Relaxed structures from a DFT study of anatase TiO2 with 2 Dy for Ti and 1 O vacancy in 16 formula units; lowest arrangement found, stress-free

They can include metastable forms, forms that only their symmetry keeps from distorting, and reference structures, such as a clean host or a free molecule. Many lattices were held, and may come from another functional. Learned potentials proposed many of the starting structures, and made any amorphous part.

A crystal, started in the anatase structure (2 Dy, 31 O and 14 Ti atoms), loosely relaxed in PBEsol with the lattice free:
47
Lattice="7.545 -0.0015 0.169 -0.0011 7.5581 0.0046 0.2076 0.0051 9.7651" pbc="T T T"
O 0.101 5.681 0.328
O 0.074 1.904 0.372
O 3.917 1.902 0.416
O 3.757 5.681 0.422
O 3.813 0.09 2.009
O 3.801 3.714 2.006
O 7.471 0.033 2.074
O 7.474 3.769 2.075
Ti 0.059 1.903 2.412
Ti 7.331 5.68 2.377
Ti 3.825 1.903 2.481
Dy 3.354 5.681 2.705
O 1.925 1.896 2.913
O 5.709 1.904 2.995
O 1.202 5.682 3.293
O 5.733 5.68 3.345
O 3.813 1.903 4.5
O 7.572 1.9 4.554
O 3.549 5.68 4.899
Ti 1.936 1.897 4.97
Ti 5.705 1.902 4.952
Ti 5.247 5.682 5.139
O 5.762 3.806 5.433
O 5.753 7.558 5.436
O 1.757 0.108 5.505
O 1.763 3.689 5.503
Dy 0.895 5.674 5.495
O 6.322 5.682 6.86
O 2.448 1.898 6.991
O 5.944 1.902 6.987
O 2.132 5.682 7.237
Ti 2.311 0.023 7.406
Ti 6.018 0.049 7.435
Ti 2.31 3.736 7.404
Ti 6.015 3.75 7.436
O 0.312 0.092 7.73
O 0.313 3.718 7.727
O 4.145 3.937 7.787
O 4.147 7.437 7.798
O 2.191 0.105 9.357
O 2.191 3.705 9.355
O 5.959 3.825 9.411
O 5.959 7.548 9.416
Ti 0.3 0.069 9.688
Ti 0.301 3.753 9.688
Ti 4.088 0.048 9.845
Ti 4.084 3.863 9.842

A crystal, started in the anatase structure (Dy2Ti14O31), loosely relaxed in PBEsol with the lattice free:
{"group": "Pm", "cell": {"a": 7.614, "b": 7.356, "c": 10.031, "beta": 94.17}, "sites": [["Dy", "1a", 0.1587, 0, 0.0552], ["Dy", "1a", 0.6387, 0, 0.0674], ["O", "1a", 0.0513, 0, 0.8288], ["O", "1a", 0.1998, 0, 0.5486], ["O", "1a", 0.3752, 0, 0.9177], ["O", "1a", 0.4133, 0, 0.1952], ["O", "1a", 0.698, 0, 0.8649], ["O", "1a", 0.7244, 0, 0.5464], ["O", "1a", 0.9185, 0, 0.1838], ["O", "1b", 0.0278, 0.5, 0.7915], ["O", "1b", 0.2214, 0.5, 0.5456], ["O", "1b", 0.2867, 0.5, 0.9413], ["O", "1b", 0.4133, 0.5, 0.2531], ["O", "1b", 0.5268, 0.5, 0.7874], ["O", "1b", 0.705, 0.5, 0.5392], ["O", "1b", 0.7853, 0.5, 0.9386], ["O", "1b", 0.9149, 0.5, 0.2306], ["O", "2c", 0.046, 0.277, 0.0674], ["O", "2c", 0.2019, 0.2222, 0.3035], ["O", "2c", 0.2859, 0.2472, 0.7004], ["O", "2c", 0.4685, 0.2409, 0.4578], ["O", "2c", 0.5413, 0.2875, 0.0777], ["O", "2c", 0.704, 0.2182, 0.3024], ["O", "2c", 0.8017, 0.2554, 0.691], ["O", "2c", 0.9697, 0.2594, 0.4516], ["Ti", "1a", 0.2643, 0, 0.7579], ["Ti", "1a", 0.8272, 0, 0.7358], ["Ti", "1b", 0.036, 0.5, 0.9848], ["Ti", "1b", 0.2718, 0.5, 0.7468], ["Ti", "1b", 0.5376, 0.5, 0.9846], ["Ti", "1b", 0.7714, 0.5, 0.7432], ["Ti", "2c", 0.2238, 0.2462, 0.5003], ["Ti", "2c", 0.4503, 0.2575, 0.2651], ["Ti", "2c", 0.7261, 0.2496, 0.4963], ["Ti", "2c", 0.9531, 0.2565, 0.2574]]}

A crystal, started in the anatase structure (2 Dy, 31 O and 14 Ti atoms), loosely relaxed in PBEsol with the lattice free:
47
Lattice="6.9248 0.0087 0.4325 0.0075 7.1539 0.0906 0.5397 0.1134 10.3321" pbc="T T T"
Dy 2.733 3.307 0.235
Ti 2.431 6.934 0.274
Ti 5.938 6.92 0.561
Ti 6.159 3.307 0.716
O 2.584 5.284 1.036
O 2.866 1.315 1.143
O 5.718 1.523 1.051
O 6.091 5.065 1.36
O 0.866 3.043 1.632
O 0.781 7.132 1.701
O 4.367 3.316 2.038
O 4.715 6.821 2.305
Ti 1.079 1.488 2.63
Dy 0.891 5.115 2.56
Ti 4.42 1.522 2.776
Ti 4.512 5.111 3.001
O 2.674 1.051 3.576
O 6.148 1.401 3.644
O 2.781 4.83 3.623
O 5.946 4.551 4.028
O 0.93 2.451 4.452
O 4.286 2.381 4.648
O 0.817 6.086 4.572
O 4.368 6.134 4.845
Ti 2.524 2.058 5.342
Ti 2.516 5.729 5.314
Ti 5.979 2.17 5.475
Ti 5.989 5.728 5.674
O 2.727 3.99 6.018
O 2.649 0.323 6.123
O 6.13 0.482 6.233
O 6.312 3.931 6.483
O 1.439 2.171 7.047
O 4.723 2.177 7.214
O 1.241 5.718 7.165
O 5.019 5.784 7.418
Ti 1.649 3.963 7.639
Ti 1.526 0.357 7.792
Ti 4.973 3.887 7.896
Ti 5.035 0.398 8.019
O 3.249 4.195 8.491
O 3.172 0.733 8.694
O 6.643 0.765 8.827
O 1.135 3.439 9.404
O 5.443 3.597 9.607
O 1.321 6.67 9.666
O 4.879 6.724 9.979

A crystal, started in the anatase structure (2 Dy, 31 O and 14 Ti atoms), relaxed in PBEsol with the lattice free:
47
Lattice="7.6018 -0.0019 0.0072 -0.0018 7.6137 0.0123 0.0086 0.0078 9.9167" pbc="T T T"
Dy 3.83 0.118 0.099
O 0.027 1.938 0.239
O 0.023 5.755 0.264
O 3.826 2.299 0.915
O 3.829 5.443 0.891
O 0.035 3.998 1.863
O 0.041 7.511 1.88
O 3.833 0.076 2.376
Ti 0.03 5.746 2.446
Dy 0.027 1.96 2.501
Ti 3.831 5.913 2.747
Ti 3.829 1.838 2.878
O 1.948 5.682 2.992
O 5.714 5.684 2.992
O 2.077 2.318 3.169
O 5.579 2.322 3.168
O 0.028 5.735 4.491
O 3.831 5.698 4.628
O 3.83 1.794 4.789
O 0.026 1.883 4.761
Ti 1.874 5.768 5.026
Ti 5.777 5.768 5.031
Ti 1.877 1.979 5.124
Ti 5.756 1.982 5.13
O 1.907 0.014 5.38
O 5.766 0.013 5.385
O 1.915 3.864 5.473
O 5.741 3.863 5.478
O 1.931 5.744 6.995
O 5.748 5.744 6.999
O 1.959 1.964 7.05
O 5.713 1.963 7.055
Ti 2.016 0.01 7.399
Ti 5.808 0.01 7.405
Ti 1.917 3.852 7.445
Ti 5.764 3.852 7.452
O 0.038 0.085 7.709
O 3.838 0.055 7.738
O 0.036 3.877 7.823
O 3.837 3.87 7.895
O 1.856 7.586 9.329
O 5.82 7.588 9.342
O 1.949 3.874 9.426
O 5.724 3.87 9.43
Ti 0.04 0.136 9.774
Ti 3.836 3.867 9.819
Ti 0.037 3.978 9.844

A crystal, started in the anatase structure (2 Dy, 31 O and 14 Ti atoms), relaxed in r2SCAN+rVV10 with the lattice free:
47
Lattice="7.6109 -0.0014 0.0073 -0.0013 7.6134 0.0187 0.0087 0.0161 9.9176" pbc="T T T"
Dy 3.836 0.122 0.1
O 0.029 1.938 0.233
O 0.024 5.755 0.258
O 3.831 2.307 0.92
O 3.834 5.443 0.896
O 0.035 4 1.865
O 0.041 7.508 1.891
O 3.837 0.077 2.383
Dy 0.027 1.959 2.502
Ti 0.031 5.744 2.451
Ti 3.836 5.911 2.755
Ti 3.833 1.843 2.882
O 1.954 5.675 2.997
O 5.719 5.678 2.997
O 2.082 2.322 3.17
O 5.583 2.326 3.169
O 0.029 5.737 4.498
O 3.836 5.709 4.638
O 3.835 1.806 4.796
O 0.026 1.899 4.77
Ti 1.875 5.771 5.031
Ti 5.786 5.772 5.036
Ti 1.878 1.987 5.128
Ti 5.764 1.99 5.133
O 1.906 0.02 5.377
O 5.777 0.02 5.381
O 1.92 3.87 5.477
O 5.746 3.87 5.483
O 1.927 5.749 7.002
O 5.761 5.749 7.007
O 1.962 1.968 7.055
O 5.719 1.967 7.06
Ti 2.014 0.014 7.4
Ti 5.807 0.015 7.406
Ti 1.921 3.858 7.451
Ti 5.772 3.858 7.458
O 3.844 0.049 7.729
O 0.038 0.086 7.71
O 0.037 3.878 7.824
O 3.842 3.878 7.894
O 1.862 7.603 9.338
O 5.827 7.605 9.35
O 1.952 3.884 9.43
O 5.731 3.88 9.434
Ti 0.041 0.139 9.768
Ti 3.841 3.879 9.823
Ti 0.037 3.983 9.845

A crystal, started in the anatase structure (Dy2Ti14O31), relaxed in LDA with the lattice free:
{"group": "Pm", "cell": {"a": 7.549, "b": 7.53, "c": 9.84, "beta": 90.11}, "sites": [["Dy", "1a", 0.2564, 0, 0.7474], ["Dy", "1b", 0.017, 0.5, 0.9901], ["O", "1a", 0.0122, 0, 0.222], ["O", "1a", 0.2459, 0, 0.5199], ["O", "1a", 0.2543, 0, 0.9767], ["O", "1a", 0.5097, 0, 0.2117], ["O", "1a", 0.5229, 0, 0.8129], ["O", "1a", 0.7532, 0, 0.5482], ["O", "1a", 0.7546, 0, 0.9717], ["O", "1a", 0.9867, 0, 0.8117], ["O", "1b", 0.01, 0.5, 0.2199], ["O", "1b", 0.0107, 0.5, 0.7601], ["O", "1b", 0.2344, 0.5, 0.5174], ["O", "1b", 0.3025, 0.5, 0.908], ["O", "1b", 0.5096, 0.5, 0.2053], ["O", "1b", 0.7173, 0.5, 0.9126], ["O", "1b", 0.7488, 0.5, 0.5346], ["O", "2c", 0.002, 0.2462, 0.4576], ["O", "2c", 0.258, 0.2529, 0.289], ["O", "2c", 0.3077, 0.2696, 0.6807], ["O", "2c", 0.5067, 0.2517, 0.05], ["O", "2c", 0.5077, 0.2486, 0.449], ["O", "2c", 0.745, 0.2521, 0.7003], ["O", "2c", 0.7545, 0.2491, 0.2958], ["O", "2c", 0.9905, 0.2394, 0.06], ["Ti", "1a", 0.0126, 0, 0.0143], ["Ti", "1a", 0.516, 0, 0.0078], ["Ti", "1a", 0.7535, 0, 0.7562], ["Ti", "1b", 0.2432, 0.5, 0.7111], ["Ti", "1b", 0.5083, 0.5, 0.0111], ["Ti", "1b", 0.7766, 0.5, 0.725], ["Ti", "2c", 0.0013, 0.2507, 0.254], ["Ti", "2c", 0.2593, 0.2454, 0.4836], ["Ti", "2c", 0.5063, 0.2471, 0.2503], ["Ti", "2c", 0.7567, 0.2431, 0.4949]]}
